Relaxed surfaces of MgZnS2 (I-42d)

Miller indices refer to the conventional cell with roughly a = 5.5 Å, c = 10.9 Å. A slab's termination, or an adsorbate's site, needn't be the most stable one. Unless it was free, the lattice is the bulk crystal's, which may come from another functional.

A (110) slab (6 Mg, 12 S and 6 Zn atoms), relaxed in r2SCAN+rVV10:
24
Lattice="6.7322 0 0 -2.2041 6.3611 0 0 0 24.2008" pbc="T T F"
S 3.407 2.453 7.143
S -1.125 5.528 7.058
Mg 3.184 0.122 7.554
Zn 5.384 3.388 7.666
S 0.104 2.399 9.131
Zn 2.338 3.125 9.076
Mg -2.157 6.325 9.091
S 2.309 5.463 9.268
S 3.4 2.291 11.027
S -1.012 5.578 11.145
Mg -1.043 3.133 11.17
Zn 1.212 6.315 11.168
Mg 2.323 3.133 13.031
Zn -2.154 6.315 13.033
S 2.355 5.578 13.056
S 0.034 2.291 13.174
S -1.057 5.463 14.933
S 3.47 2.399 15.07
Zn -1.028 3.125 15.125
Mg 1.21 6.325 15.11
Zn 2.018 3.388 16.535
Mg 6.55 0.122 16.647
S 0.041 2.453 17.058
S 2.241 5.528 17.142

A (102) slab (12 Mg, 24 S and 12 Zn atoms), relaxed in r2SCAN+rVV10:
48
Lattice="5.5212 0 0 0 15.5645 0 0 0 24.1679" pbc="T T F"
S 4.176 2.03 7.053
S 4.226 5.836 7.094
S 4.044 13.603 7.077
S 4.086 9.619 7.154
Mg 5.282 15.561 7.545
Mg 5.263 11.633 7.557
Zn 5.222 3.912 7.677
Zn 5.217 7.757 7.696
Mg 2.836 1.941 9.06
Mg 2.81 5.84 9.057
Zn 2.834 9.718 9.088
Zn 2.868 13.593 9.062
S 1.378 3.885 9.221
S 1.43 7.839 9.17
S 1.528 11.66 9.171
S 1.48 15.484 9.223
S 4.225 13.644 11.007
S 4.291 1.912 11.052
S 4.179 5.75 11.12
S 4.117 9.708 11.091
Zn 0.085 15.534 11.126
Zn 0.054 3.869 11.167
Mg 0.056 7.752 11.191
Mg 0.093 11.638 11.161
Mg 2.817 1.911 12.977
S 1.418 3.913 13.048
Zn 2.814 5.794 13.001
Zn 2.846 9.693 13.042
Mg 2.854 13.589 13.007
S 1.531 7.751 13.115
S 1.356 15.52 13.077
S 1.464 11.584 13.161
S 4.138 5.778 14.947
S 4.241 9.744 14.945
S 4.191 1.825 14.998
S 4.288 13.567 14.997
Mg 0.049 3.823 15.111
Mg 0.075 7.722 15.108
Zn 0.107 11.635 15.105
Zn 0.073 15.509 15.079
Zn 2.456 1.906 16.472
Zn 2.461 5.751 16.49
Mg 2.521 9.667 16.622
Mg 2.502 13.595 16.611
S 1.326 0.044 17.014
S 1.466 3.827 17.074
S 1.416 7.633 17.114
S 1.284 11.625 17.09

A (103) slab (16 Mg, 32 S and 16 Zn atoms), relaxed in r2SCAN+rVV10 with the first 22 atoms held:
64
Lattice="10.3096 0 0 2.9568 10.6391 0 0 0 26.514" pbc="T T F"
S 3.716 3.265 11.305
S 5.194 8.585 11.305
Zn 5.116 1.443 11.733
Zn 6.594 6.763 11.733
S 7.301 2.18 12.114
S 8.779 7.5 12.114
Zn 8.792 0.422 12.495
Zn 10.271 5.741 12.495
S 0.622 1.26 12.923
S 2.1 6.579 12.923
Mg 3.637 4.72 13.257
Mg 5.116 10.039 13.257
S 4.39 0.301 13.638
S 5.868 5.621 13.638
Mg 7.314 3.698 14.019
Mg 8.792 9.017 14.019
S 9.59 4.498 14.353
S 11.069 9.817 14.353
Zn 10.99 2.676 14.781
Zn 12.469 7.996 14.781
S 2.866 3.413 15.162
S 4.344 8.732 15.162
S 6.041 9.117 7.317
Mg 3.014 0.936 7.42
S 4.32 2.926 7.389
S 8.261 2.169 8.2
Mg 7.19 7.176 8.183
S 9.562 7.428 8.165
Mg 6.003 1.583 8.327
S 2.875 6.265 8.881
Zn 10.981 5.939 9.05
Zn 9.435 0.565 9.172
S 1.356 0.985 9.156
Zn 4.174 4.403 9.258
Zn 5.763 9.774 9.492
S 6.397 5.428 9.74
S 5.04 0.032 9.907
Mg 8.009 3.612 10.159
Mg 9.532 8.786 10.154
S 10.263 4.399 10.601
S 11.78 9.615 10.64
Mg 2.971 7.645 10.857
Mg 1.451 2.529 11.014
Zn 5.748 6.92 15.444
Zn 4.234 1.589 15.592
S 7.955 7.782 15.935
S 6.394 2.559 16.007
Mg 7.992 0.704 16.339
Mg 9.58 6.017 16.338
S 10.192 1.605 16.664
S 11.831 6.894 16.774
Mg 2.895 4.823 17.249
S 3.641 0.161 17.382
Zn 6.709 4.379 17.367
Zn 8.426 9.46 17.412
S 5.097 5.993 17.482
Mg 5.096 8.711 17.497
Zn 10.206 3.43 18.095
Zn 12.096 8.765 18.146
S 8.637 4.964 18.316
S 10.298 10.125 18.336
Mg 1.587 1.044 18.402
S 1.938 3.398 18.995
S 3.642 9.487 19.174

A (101) slab (12 Mg, 24 S and 12 Zn atoms), relaxed in r2SCAN+rVV10:
48
Lattice="5.5212 0 0 0 12.2803 0 0 0 29.1151" pbc="T T F"
S 3.868 10.636 7.135
Mg 4.877 8.736 8.129
Mg 4.318 0.426 8.348
S 3.94 6.55 8.292
S 1.331 0.661 8.497
Zn 2.136 10.843 8.576
Zn 5.168 4.966 9.311
S 4.307 2.866 9.508
S 1.271 9.021 9.594
Zn 2.716 7.221 10.134
Zn 0.283 1.264 10.487
S 1.364 5.425 10.758
S 4.204 11.757 10.774
Mg 2.835 3.527 11.336
Mg 5.506 9.85 11.508
S 4.031 7.941 11.993
S 1.428 1.839 12.325
Mg 0.003 6.117 12.682
Mg 2.862 12.216 12.73
S 4.156 4.199 13.302
S 1.417 10.366 13.42
Zn 2.809 8.542 13.896
Zn 5.514 2.462 14.06
S 1.501 6.711 14.496
S 4.262 0.572 14.619
Zn 2.753 4.821 15.055
Zn 0.049 11.021 15.219
S 4.177 9.197 15.695
S 1.396 3.083 15.813
Mg 2.764 1.165 16.433
Mg 0.102 7.347 16.385
S 4.189 5.444 16.79
S 1.27 11.622 17.122
Mg 2.746 9.713 17.607
Mg 0.074 3.756 17.779
S 1.443 7.807 18.341
S 4.125 1.858 18.357
Zn 3.043 6.018 18.628
Zn 5.477 0.062 18.981
S 4.032 10.542 19.521
S 1.547 4.417 19.607
Zn 2.407 2.316 19.804
Zn 4.896 8.72 20.539
S 4.092 6.622 20.618
S 1.18 0.732 20.823
Mg 1.557 6.857 20.767
Mg 2.116 10.827 20.987
S 1.108 8.927 21.98
